Relaxed structures from a DFT study of these cases:
- an O vacancy near the interface of amorphous Al2O3 on amorphous InGaZn4O7
- an O vacancy with added S near the interface of amorphous Al2O3 on amorphous InGaZn4O7

They can include metastable forms and reference structures, such as a clean host or a free molecule. Learned potentials proposed many of the starting structures, and made any amorphous part.

A periodic cell (Al52Ga11In11O154SZn44, charge +2), relaxed in HSE06:
273
Lattice="11 0 0 0 11 0 0 0 25.5228" pbc="T T T"
Al 3.679 1.388 0.021
Zn 3.649 4.441 0.015
O 5.604 3.957 0.145
Zn 0.609 1.376 0.157
O 8.597 7.769 0.156
Al 10.749 4.615 0.335
Zn 2.285 7.008 0.369
Zn 10.557 7.919 0.375
Zn 5.14 8.663 0.363
Ga 6.7 0.523 0.494
In 7.608 5.838 0.634
O 7.051 9.754 0.576
O 3.256 8.87 0.776
Zn 8.669 2.337 1.389
O 3.041 5.629 1.416
O 6.062 7.217 1.406
O 4.007 1.907 1.68
O 10.472 1.579 1.796
O 7.809 4.013 2.043
O 6.923 1.388 2.1
O 10.903 4.501 2.117
O 0.912 7.617 2.065
In 7.776 8.46 2.1
In 5.77 3.215 2.231
Zn 4.508 6.542 2.347
Zn 1.402 5.718 2.549
O 8.735 6.62 2.557
Zn 2.393 8.909 2.6
Zn 10.708 10.912 2.743
O 9.552 9.37 2.944
Ga 3.085 0.978 3
O 1.696 10.706 3.009
Zn 0.356 2.812 3.137
O 4.929 4.891 3.275
Zn 10.495 7.676 3.462
In 8.957 4.842 3.627
O 3.819 7.907 3.604
O 6.974 9.568 3.639
O 4.425 0.012 3.792
Zn 6.343 0.627 3.812
O 2.198 2.448 3.777
O 5.528 2.53 4.344
O 1.969 5.455 4.432
Zn 5.28 8.963 4.414
In 3.478 3.875 4.539
Ga 8.666 9.991 4.593
O 10.21 3.4 4.672
O 10.287 0.16 4.758
Zn 5.77 5.755 4.812
O 0.966 8.396 4.794
O 9.971 6.326 5.036
Zn 2.636 7.29 5.05
Zn 1.082 10.358 5.044
O 7.584 5.026 5.268
O 7.669 0.395 5.353
O 6.363 7.388 5.566
Zn 4.282 0.537 5.657
In 0.383 4.848 5.72
O 8.934 8.632 5.824
Zn 9.402 1.558 5.865
Ga 8.134 6.864 5.921
O 4.636 4.647 6.032
O 2.417 0.262 6.144
In 6.432 3.246 6.131
O 4.974 9.735 6.184
In 10.795 7.969 6.506
O 1.738 3.597 6.7
O 3.252 7.659 6.838
Zn 1.479 1.68 6.935
Zn 6.598 10.727 6.855
O 5.388 1.435 7.025
O 8.168 2.464 7.098
Zn 5.343 8.098 7.207
Zn 2.864 9.583 7.285
O 0.492 6.183 7.435
O 10.676 1.464 7.548
O 0.844 9.385 7.503
O 8.62 6.832 7.771
Zn 4.609 5.094 7.911
O 6.17 3.985 8.181
Zn 2.241 6.842 8.23
O 6.713 9.517 8.367
Zn 4.159 1.17 8.521
Zn 9.661 2.835 8.484
Ga 1.872 3.828 8.539
O 5.542 6.709 8.536
Zn 0.017 10.785 8.477
Zn 6.903 2.251 8.654
Zn 7.228 5.58 8.738
O 2.518 2.132 8.916
Zn 10.175 5.733 8.934
O 3.809 10.271 8.873
O 3.04 5.13 9.061
In 8.235 8.4 9.209
O 8.722 4.426 9.271
O 0.321 4.022 9.468
O 9.483 10.05 9.566
O 5.662 1.306 9.864
O 2.212 7.673 9.931
Zn 5.602 10.155 9.96
O 8.503 1.958 10.058
O 1.123 10.941 10.128
O 10.254 7.057 10.388
Zn 5.455 7.255 10.373
O 7.442 6.973 10.518
Ga 8.469 0.236 10.646
In 2.779 9.557 10.582
In 2.041 1.653 10.946
Ga 8.325 3.643 10.928
Zn 3.326 5.191 11.04
Ga 0.921 7.221 11.125
O 4.68 8.81 11.208
Zn 10.802 10.01 11.179
O 7.178 10.103 11.153
Ga 5.39 2.318 11.345
O 3.698 3.185 11.419
O 6.565 3.755 11.44
Zn 0.274 4.336 11.475
O 3.31 0.22 11.744
O 9.423 4.752 11.896
O 4.783 6.122 11.91
Zn 8.876 6.757 11.867
O 1.606 5.719 12.023
O 0.501 2.494 12.074
O 0.891 8.778 12.079
O 9.544 0.102 12.155
Zn 6.325 5.321 12.588
O 5.576 1.289 12.918
Zn 7.557 9.569 12.938
Ga 10.059 1.645 13.004
Zn 4.706 7.879 12.979
O 8.405 2.487 13.155
Al 3.978 0.499 13.326
O 8.891 8.173 13.314
Zn 3.831 3.413 13.367
Zn 10.81 8.566 13.747
Zn 9.035 4.426 13.828
O 7.709 5.814 13.767
O 2.986 7.592 13.836
O 3 1.759 13.953
Al 1.938 6.159 14
O 6.31 8.408 14.114
Ga 7.045 1.727 14.192
Zn 1.314 2.652 14.235
O 2.576 4.516 14.236
O 0.298 6.771 14.274
O 0.014 1.159 14.416
O 4.164 10.059 14.382
O 10.649 3.859 14.518
O 7.16 10.827 14.577
S 5.65 3.557 14.839
Al 7.842 7.368 14.759
O 1.163 9.639 14.843
Al 2.788 8.953 14.933
Al 5.766 9.797 15.261
Al 0.267 10.965 15.606
O 4.522 2.998 15.929
O 9.293 7.675 15.934
O 7.846 1.783 15.964
O 4.381 5.624 15.962
Al 2.898 4.496 16.074
O 1.901 6.112 16.063
Al 0.178 6.825 16.052
O 9.629 10.342 16.051
Al 8.019 0.042 16.214
Al 10.848 3.896 16.224
O 6.874 6.76 16.157
O 1.542 3.252 16.275
O 5.35 0.172 16.607
Al 6.014 5.33 16.593
O 3.254 8.451 16.559
O 6.75 9.199 16.686
O 10.333 5.486 16.816
O 0.892 0.582 17.042
O 7.519 4.386 17.081
Al 9.808 8.913 17.075
Al 4.894 1.766 17.189
O 0.451 8.26 17.155
O 9.879 3.009 17.322
Al 3.478 6.523 17.285
Al 8.034 2.639 17.549
Al 1.639 2.006 17.555
Al 8.809 5.439 17.713
Al 6.62 7.644 17.746
O 3.153 4.715 17.871
Al 2.036 8.707 17.875
O 7.724 0.104 17.966
O 3.323 1.578 17.95
Al 6.112 10.345 18.072
O 6.173 2.522 18.164
O 5.293 6.371 18.171
O 7.916 6.718 18.574
O 2.647 7.269 18.652
O 9.512 9.465 18.73
O 1.149 2.976 18.934
O 2.316 10.113 18.852
O 5.815 8.813 18.953
O 8.829 1.985 19.151
Al 10.255 3.121 19.174
Al 8.987 0.209 19.322
Al 3.395 0.426 19.307
O 9.278 4.654 19.256
O 5.164 0.243 19.379
Al 2.586 4.215 19.445
Al 5.809 3.165 19.757
Al 5.293 5.994 19.971
O 4.006 3.148 20.093
O 6.545 4.757 20.064
O 1.245 5.331 20.052
O 0.823 8.454 20.118
Al 10.091 8.559 20.108
Al 8.238 5.704 20.238
O 10.735 0.297 20.28
Al 2.132 6.994 20.331
Al 1.255 10.192 20.438
O 9.402 7.064 20.518
O 3.684 5.648 20.576
Al 5.047 8.706 20.571
O 7.811 10.817 20.623
O 2.489 0.492 20.814
Al 6.191 0.422 20.979
O 10.636 3.058 20.984
O 3.343 8.406 20.991
O 5.925 7.23 21.096
O 5.97 2.151 21.176
Al 0.677 4.404 21.417
Al 10.822 1.456 21.704
O 9.636 9.244 21.693
O 5.344 10.024 21.662
Al 4.279 2.696 21.857
O 2.299 3.79 22.032
O 8.431 5.622 22.079
O 1.913 6.663 22.124
Al 9.106 7.354 22.235
Al 8.478 10.505 22.27
O 1.021 10.123 22.369
O 9.303 1.155 22.547
Al 3.378 5.388 22.482
Al 2.413 0.368 22.605
O 4.029 1.189 22.765
O 4.788 4.143 22.801
Al 3.034 8.115 22.752
O 10.876 4.857 22.949
O 6.88 0.378 22.973
O 1.14 1.663 22.963
Al 6.045 7.274 23.047
O 7.682 8.029 22.967
O 4.293 6.886 23.108
Al 9.049 4.616 23.343
O 10.512 7.534 23.309
O 7.635 3.43 23.385
Al 10.687 9.357 23.383
Al 5.112 10.592 23.398
Al 7.954 1.71 23.538
O 3.318 9.888 23.495
Al 0.903 6.384 23.649
Al 1.725 3.32 23.772
O 9.021 9.981 23.931
Al 6.12 4.276 23.972
O 2.365 5.138 24.066
O 5.811 8.907 24.086
O 6.596 5.943 24.182
O 2.006 7.901 24.213
Al 7.744 8.921 24.558
O 3.101 2.782 24.742
Al 2.181 9.607 25.009
O 5.103 0.441 25.081
O 0.472 3.211 25.094
O 9.14 4.769 25.121
O 0.364 9.574 25.089
O 8.05 1.512 25.258
O 0.415 6.172 25.411
O 2.237 0.361 25.495

A periodic cell (Al52Ga11In11O154SZn44, charge +1, net moment 1 μB), relaxed in HSE06:
273
Lattice="11 0 0 0 11 0 0 0 25.5228" pbc="T T T"
Al 3.632 1.361 0.037
Zn 3.591 4.407 0.035
Zn 0.561 1.341 0.191
O 5.543 3.908 0.159
O 8.562 7.759 0.169
Al 10.701 4.588 0.343
Zn 2.238 6.996 0.392
Zn 10.52 7.907 0.403
Zn 5.099 8.646 0.382
Ga 6.656 0.505 0.502
O 7.009 9.736 0.583
In 7.578 5.825 0.656
O 3.214 8.854 0.785
Zn 8.632 2.305 1.411
O 3.006 5.613 1.423
O 6.03 7.201 1.419
O 3.97 1.878 1.693
O 10.437 1.553 1.829
O 6.885 1.37 2.106
O 7.778 3.99 2.055
O 10.872 4.478 2.126
O 0.884 7.598 2.072
In 7.753 8.449 2.112
In 5.73 3.197 2.25
Zn 4.474 6.524 2.363
Zn 1.374 5.695 2.566
O 8.7 6.6 2.559
Zn 2.362 8.902 2.625
Zn 10.717 10.893 2.802
Ga 3.058 0.957 3.03
O 9.533 9.357 2.954
O 1.68 10.688 3.037
Zn 0.343 2.788 3.151
O 4.894 4.876 3.292
Zn 10.48 7.671 3.491
In 8.948 4.821 3.63
O 3.801 7.902 3.61
O 6.956 9.562 3.646
O 4.414 0 3.805
Zn 6.325 0.621 3.83
O 2.184 2.441 3.79
O 5.514 2.526 4.358
O 1.963 5.442 4.437
Zn 5.261 8.958 4.426
In 3.462 3.852 4.594
Ga 8.644 9.983 4.605
O 10.209 3.384 4.683
O 10.271 0.14 4.791
Zn 5.755 5.737 4.82
O 0.935 8.359 4.807
O 9.965 6.295 5.035
Zn 2.616 7.286 5.057
Zn 1.021 10.306 5.203
O 7.574 5.013 5.261
O 7.66 0.4 5.353
O 6.354 7.373 5.565
Zn 4.275 0.53 5.672
In 0.39 4.817 5.726
O 8.922 8.612 5.813
Zn 9.409 1.545 5.902
Ga 8.123 6.839 5.912
O 4.639 4.643 6.06
O 2.429 0.257 6.172
In 6.441 3.231 6.156
O 5.003 9.744 6.193
In 10.769 7.919 6.538
O 1.793 3.583 6.687
O 3.258 7.688 6.827
Zn 6.594 10.778 6.881
O 5.377 1.456 7.017
Zn 1.497 1.667 6.983
O 8.181 2.465 7.11
Zn 5.344 8.117 7.212
O 0.549 6.152 7.419
O 0.796 9.457 7.391
Zn 2.861 9.592 7.354
O 10.692 1.466 7.571
O 8.691 6.84 7.741
Zn 4.675 5.119 7.938
O 6.234 4.025 8.179
Zn 2.312 6.79 8.214
O 6.714 9.586 8.397
Zn 4.202 1.176 8.543
Zn 9.681 2.843 8.517
Ga 1.947 3.824 8.532
O 5.591 6.744 8.537
Zn 0.03 10.785 8.543
Zn 6.968 2.331 8.745
Zn 7.293 5.584 8.838
O 2.549 2.121 8.925
Zn 10.228 5.694 8.934
O 3.836 10.29 8.91
O 3.112 5.104 9.099
In 8.27 8.459 9.102
O 0.389 3.998 9.447
O 8.783 4.427 9.355
O 9.499 10.051 9.594
O 5.666 1.37 9.887
O 2.389 7.68 9.868
O 8.54 1.986 10.032
Zn 5.68 10.239 10.042
O 1.137 10.901 10.158
O 10.455 7.065 10.285
O 7.514 7.05 10.436
Zn 5.498 7.324 10.363
In 2.823 9.588 10.646
Ga 8.588 0.303 10.732
In 2.036 1.634 10.936
Ga 8.419 3.589 11.095
Zn 3.462 5.147 11.119
Ga 1.098 7.22 11.056
O 6.609 3.84 11.338
O 4.75 8.873 11.252
Zn 10.772 9.864 11.273
O 7.209 10.299 11.269
Ga 5.435 2.386 11.378
Zn 0.371 4.381 11.409
O 3.74 3.189 11.533
Zn 9.003 6.923 11.712
O 3.301 0.274 11.841
O 9.543 4.854 11.879
O 4.915 6.176 11.906
O 1.702 5.739 12.041
O 1.182 8.779 12.016
O 9.829 0.331 12.065
O 0.696 2.621 12.159
Zn 6.505 5.375 12.595
O 9.373 8.614 12.65
O 5.621 1.318 12.947
O 8.43 2.433 12.886
Zn 4.703 7.879 12.976
Zn 7.709 9.548 12.955
Ga 10.174 1.849 13.058
Al 4.038 0.511 13.392
Zn 3.967 3.373 13.534
O 7.948 6.217 13.628
Zn 0.009 8.611 13.657
Zn 9.599 5.214 13.818
O 2.987 7.551 13.88
Al 1.929 6.117 14.011
Ga 7.134 1.816 14.076
O 6.396 8.432 14.107
O 3.192 1.734 14.244
Zn 1.466 2.639 14.244
O 2.59 4.474 14.248
O 0.163 6.689 14.19
O 0.138 1.174 14.406
O 10.537 3.728 14.441
S 6.011 3.858 14.387
O 4.205 10.001 14.38
O 7.226 10.828 14.586
O 1.216 9.609 14.864
Al 7.58 7.337 14.976
Al 2.839 8.913 14.977
Al 5.798 9.838 15.257
Al 0.334 10.972 15.59
O 9.092 7.796 15.849
O 7.866 1.871 15.884
O 4.261 5.774 15.991
O 1.741 6.064 15.973
Al 0.104 6.783 16.017
O 9.685 10.392 16.022
Al 8.124 0.172 16.122
Al 10.765 3.838 16.149
Al 2.882 4.533 16.104
O 6.744 6.501 16.245
O 1.49 3.277 16.277
O 4.66 3.369 16.299
Al 5.809 4.982 16.439
O 5.367 0.211 16.563
O 10.107 5.463 16.627
O 3.173 8.423 16.626
O 6.463 8.996 16.691
O 0.905 0.582 17.049
Al 9.718 8.941 17.031
O 7.385 4.264 17.125
O 0.328 8.207 17.109
Al 4.892 1.814 17.162
O 9.851 2.984 17.312
Al 3.491 6.545 17.411
Al 1.636 2.022 17.544
Al 7.985 2.603 17.562
Al 8.643 5.372 17.663
Al 6.454 7.506 17.797
O 7.724 10.988 17.838
O 3.312 1.555 17.935
O 3.036 4.764 17.904
Al 1.909 8.668 17.879
Al 6.069 10.271 18.015
O 6.202 2.36 18.258
O 5.112 6.412 18.345
O 7.824 6.652 18.584
O 2.481 7.236 18.674
O 9.483 9.434 18.714
O 2.219 10.076 18.847
O 1.123 2.951 18.946
O 5.851 8.791 19.029
O 8.816 1.913 19.108
Al 10.223 3.089 19.151
O 9.216 4.612 19.205
Al 8.946 0.152 19.291
Al 3.338 0.373 19.268
O 5.099 0.155 19.35
Al 2.525 4.206 19.477
Al 5.774 3.12 19.771
O 3.968 3.143 20.096
O 6.489 4.715 20.099
O 1.165 5.303 20.087
Al 5.219 5.942 20.073
O 0.752 8.429 20.144
Al 10.025 8.527 20.106
Al 8.193 5.662 20.218
O 10.682 0.26 20.283
Al 2.048 6.971 20.364
Al 1.196 10.165 20.441
O 9.341 7.029 20.51
O 3.596 5.611 20.631
Al 5.015 8.666 20.592
O 7.755 10.802 20.593
O 2.456 0.449 20.803
Al 6.116 0.369 20.914
O 10.569 3.025 20.971
O 3.301 8.363 21.005
O 5.899 2.089 21.185
O 5.864 7.187 21.17
Al 0.609 4.36 21.438
Al 10.762 1.425 21.697
O 9.555 9.213 21.684
O 5.297 9.999 21.674
Al 4.224 2.663 21.86
O 2.236 3.753 22.048
O 8.389 5.579 22.07
O 1.851 6.644 22.153
Al 9.047 7.318 22.232
Al 8.414 10.488 22.259
O 0.964 10.095 22.37
O 9.244 1.133 22.539
Al 3.309 5.354 22.515
Al 2.362 0.336 22.598
O 3.965 1.165 22.781
O 4.731 4.107 22.817
Al 2.986 8.084 22.772
O 6.841 0.337 22.996
O 1.081 1.63 22.954
O 10.815 4.816 22.969
O 7.636 7.976 23.001
Al 5.988 7.239 23.085
O 4.23 6.846 23.156
O 10.457 7.507 23.302
O 7.577 3.396 23.398
Al 8.985 4.587 23.355
Al 10.631 9.329 23.385
Al 5.07 10.575 23.401
Al 7.904 1.675 23.55
O 3.266 9.86 23.5
Al 0.842 6.36 23.668
Al 1.663 3.279 23.785
O 8.973 9.959 23.922
Al 6.062 4.237 23.994
O 2.296 5.099 24.084
O 5.761 8.88 24.098
O 6.549 5.901 24.208
O 1.952 7.877 24.234
Al 7.702 8.901 24.566
O 3.038 2.751 24.762
Al 2.133 9.585 25.018
O 5.058 0.421 25.088
O 0.411 3.172 25.108
O 9.091 4.744 25.131
O 0.313 9.554 25.09
O 8.018 1.486 25.27
O 0.358 6.151 25.425
O 2.188 0.335 25.509

A periodic cell (Al52Ga11In11O154SZn44, charge +1, net moment 1 μB), relaxed in HSE06:
273
Lattice="11 0 0 0 11 0 0 0 25.5228" pbc="T T T"
Al 3.642 1.363 0.021
Zn 3.598 4.404 0.036
Zn 0.57 1.349 0.165
O 5.546 3.907 0.161
O 8.573 7.766 0.175
Al 10.71 4.598 0.332
Zn 2.268 6.972 0.343
Zn 10.533 7.915 0.414
Zn 5.106 8.648 0.368
Ga 6.664 0.508 0.5
O 7.018 9.739 0.58
In 7.587 5.832 0.657
O 3.217 8.847 0.769
Zn 8.633 2.319 1.405
O 3.01 5.619 1.422
O 6.026 7.207 1.418
O 3.974 1.883 1.68
O 10.441 1.56 1.809
O 6.889 1.367 2.108
O 7.779 3.995 2.058
O 10.882 4.484 2.112
O 0.867 7.607 2.095
In 7.747 8.449 2.113
In 5.738 3.201 2.252
Zn 4.475 6.529 2.367
Zn 1.371 5.709 2.556
O 8.686 6.596 2.563
Zn 2.363 8.893 2.588
Zn 10.667 10.899 2.761
Ga 3.056 0.967 3.006
O 9.524 9.347 2.964
O 1.666 10.689 3.015
Zn 0.335 2.801 3.14
O 4.89 4.88 3.296
Zn 10.475 7.668 3.524
In 8.928 4.831 3.648
O 3.784 7.908 3.609
O 6.946 9.561 3.649
O 4.392 0.013 3.812
Zn 6.313 0.632 3.841
O 2.179 2.438 3.782
O 5.535 2.532 4.35
O 1.955 5.45 4.436
Zn 5.252 8.957 4.421
In 3.451 3.857 4.588
Ga 8.632 9.968 4.616
O 10.2 3.394 4.669
O 10.261 0.137 4.775
Zn 5.756 5.729 4.828
O 0.922 8.384 4.861
Zn 1.063 10.342 5.03
O 9.95 6.307 5.057
Zn 2.605 7.295 5.065
O 7.568 5.01 5.289
O 7.65 0.382 5.37
O 6.347 7.368 5.581
Zn 4.222 0.505 5.685
In 0.378 4.821 5.72
O 8.912 8.61 5.841
Zn 9.388 1.508 5.921
Ga 8.11 6.834 5.974
O 4.633 4.629 6.06
O 2.367 0.192 6.182
In 6.434 3.222 6.168
O 4.975 9.736 6.184
In 10.751 7.951 6.585
O 1.763 3.549 6.669
O 3.262 7.648 6.84
Zn 6.565 10.767 6.885
O 5.346 1.447 6.999
Zn 1.475 1.631 7.004
O 8.175 2.454 7.122
Zn 5.335 8.109 7.201
O 0.519 6.133 7.423
Zn 2.838 9.557 7.37
O 10.67 1.386 7.582
O 0.859 9.251 7.672
O 8.62 6.842 7.819
Zn 4.661 5.129 7.927
O 6.217 4.029 8.194
Zn 2.234 6.809 8.217
O 6.635 9.566 8.401
Zn 9.71 2.798 8.536
Ga 1.942 3.813 8.507
Zn 4.218 1.178 8.552
O 5.565 6.762 8.575
Zn 0.014 10.716 8.56
Zn 6.993 2.355 8.771
O 2.551 2.107 8.902
Zn 7.263 5.553 8.937
Zn 10.201 5.668 8.929
O 3.799 10.3 8.919
O 3.095 5.092 9.088
In 8.079 8.411 9.254
O 0.393 3.939 9.443
O 8.795 4.371 9.364
O 9.467 9.953 9.579
O 5.689 1.361 9.9
O 2.629 7.618 9.918
O 8.551 1.933 10.044
Zn 5.636 10.242 10.066
Zn 4.8 7.362 10.191
O 1.077 10.93 10.204
O 10.633 6.972 10.29
O 7.569 6.861 10.571
Ga 8.578 0.233 10.688
In 2.767 9.666 10.666
In 2.033 1.666 10.92
Ga 8.449 3.546 11.12
Zn 3.463 5.05 11.149
Ga 1.257 7.173 11.071
O 7.249 10.131 11.194
O 6.636 3.854 11.3
O 4.687 8.943 11.284
Zn 10.721 9.759 11.253
Ga 5.458 2.406 11.381
Zn 0.378 4.387 11.402
O 3.748 3.156 11.54
Zn 9.193 6.881 11.697
O 3.307 0.33 11.836
O 4.851 6.214 11.826
O 9.564 4.831 11.892
O 1.229 8.762 11.971
O 9.767 0.234 12.076
O 0.671 2.608 12.138
O 1.751 5.688 12.069
Zn 6.669 5.705 12.145
O 9.451 8.588 12.611
O 5.651 1.329 12.947
O 8.485 2.437 12.874
Ga 10.197 1.753 12.991
Zn 4.738 7.887 12.971
Zn 7.773 9.522 12.953
Al 4.047 0.534 13.389
Zn 4.027 3.374 13.579
O 7.957 6.225 13.609
Zn 0.076 8.604 13.656
Zn 9.53 5.154 13.843
O 3.02 7.556 13.886
Ga 7.161 1.86 14.067
Al 1.977 6.111 14.055
O 6.418 8.438 14.083
O 3.192 1.751 14.237
Zn 1.461 2.687 14.24
S 6.108 3.965 14.236
O 0.23 6.721 14.216
O 2.642 4.473 14.268
O 0.137 1.208 14.402
O 4.23 10.02 14.362
O 10.63 3.824 14.482
O 7.263 10.829 14.559
O 1.261 9.653 14.823
Al 7.58 7.33 14.966
Al 2.873 8.933 14.968
Al 5.824 9.856 15.236
Al 0.364 10.993 15.573
O 9.069 7.827 15.838
O 7.885 1.887 15.859
O 4.301 5.772 16.011
O 1.796 6.052 16.007
Al 0.169 6.786 16.03
O 9.717 10.409 16
Al 8.155 0.187 16.092
Al 2.961 4.497 16.125
O 4.708 3.361 16.22
Al 10.828 3.892 16.188
O 6.755 6.502 16.247
O 1.536 3.282 16.295
Al 5.856 4.948 16.337
O 5.399 0.238 16.537
O 3.19 8.446 16.616
O 10.147 5.508 16.675
O 6.433 8.998 16.677
O 0.933 0.586 17.039
Al 9.73 8.955 17.007
Al 4.913 1.841 17.129
O 7.423 4.269 17.075
O 0.351 8.241 17.075
O 9.882 3.007 17.304
Al 3.499 6.538 17.417
Al 1.659 2.024 17.548
Al 8.013 2.619 17.541
Al 8.651 5.392 17.658
Al 6.45 7.518 17.795
O 7.751 10.989 17.806
O 3.34 1.567 17.924
O 3.087 4.75 17.925
Al 1.929 8.688 17.86
Al 6.089 10.287 17.991
O 6.222 2.383 18.236
O 5.081 6.507 18.39
O 7.816 6.653 18.586
O 2.454 7.237 18.652
O 9.506 9.44 18.699
O 2.237 10.086 18.843
O 1.138 2.949 18.952
O 5.919 8.831 19.042
O 8.837 1.913 19.082
Al 10.234 3.097 19.145
O 9.205 4.61 19.2
O 5.119 0.174 19.331
Al 8.965 0.154 19.271
Al 3.358 0.387 19.259
Al 2.541 4.206 19.49
Al 5.78 3.127 19.754
O 3.977 3.132 20.107
O 6.481 4.725 20.086
O 1.167 5.309 20.075
Al 5.216 5.958 20.074
O 0.761 8.44 20.148
Al 10.035 8.532 20.096
Al 8.188 5.67 20.208
O 10.698 0.269 20.278
Al 2.049 6.977 20.349
Al 1.21 10.175 20.432
O 9.352 7.032 20.501
O 3.597 5.606 20.634
Al 5.043 8.672 20.578
O 7.779 10.819 20.582
O 2.476 0.453 20.798
Al 6.134 0.373 20.885
O 10.57 3.036 20.968
O 3.324 8.361 20.987
O 5.928 2.094 21.171
O 5.876 7.192 21.177
Al 0.604 4.377 21.43
Al 10.773 1.434 21.69
O 9.559 9.218 21.675
O 5.312 10.012 21.659
Al 4.268 2.657 21.857
O 2.223 3.776 22.047
O 8.384 5.588 22.062
O 1.856 6.654 22.142
Al 9.052 7.327 22.22
Al 8.427 10.501 22.251
O 0.975 10.103 22.368
O 9.258 1.143 22.54
Al 3.311 5.356 22.51
Al 2.376 0.342 22.589
O 3.983 1.17 22.782
O 4.738 4.106 22.819
Al 2.997 8.089 22.753
O 1.095 1.635 22.948
O 6.856 0.341 22.996
O 10.811 4.837 22.961
O 7.647 7.975 23.006
Al 5.996 7.243 23.082
O 4.235 6.849 23.154
Al 8.984 4.601 23.349
O 10.46 7.517 23.294
O 7.582 3.402 23.399
Al 10.64 9.335 23.379
Al 5.088 10.581 23.389
Al 7.915 1.682 23.548
O 3.28 9.866 23.488
Al 0.841 6.372 23.653
Al 1.671 3.287 23.773
O 8.984 9.966 23.916
Al 6.068 4.242 23.997
O 2.304 5.113 24.087
O 5.77 8.887 24.09
O 6.553 5.905 24.214
O 1.956 7.889 24.215
Al 7.717 8.907 24.562
O 3.04 2.756 24.756
Al 2.14 9.588 25.002
O 5.069 0.423 25.083
O 0.415 3.181 25.091
O 9.097 4.755 25.127
O 0.321 9.56 25.089
O 8.024 1.493 25.27
O 0.369 6.164 25.42
O 2.199 0.336 25.505
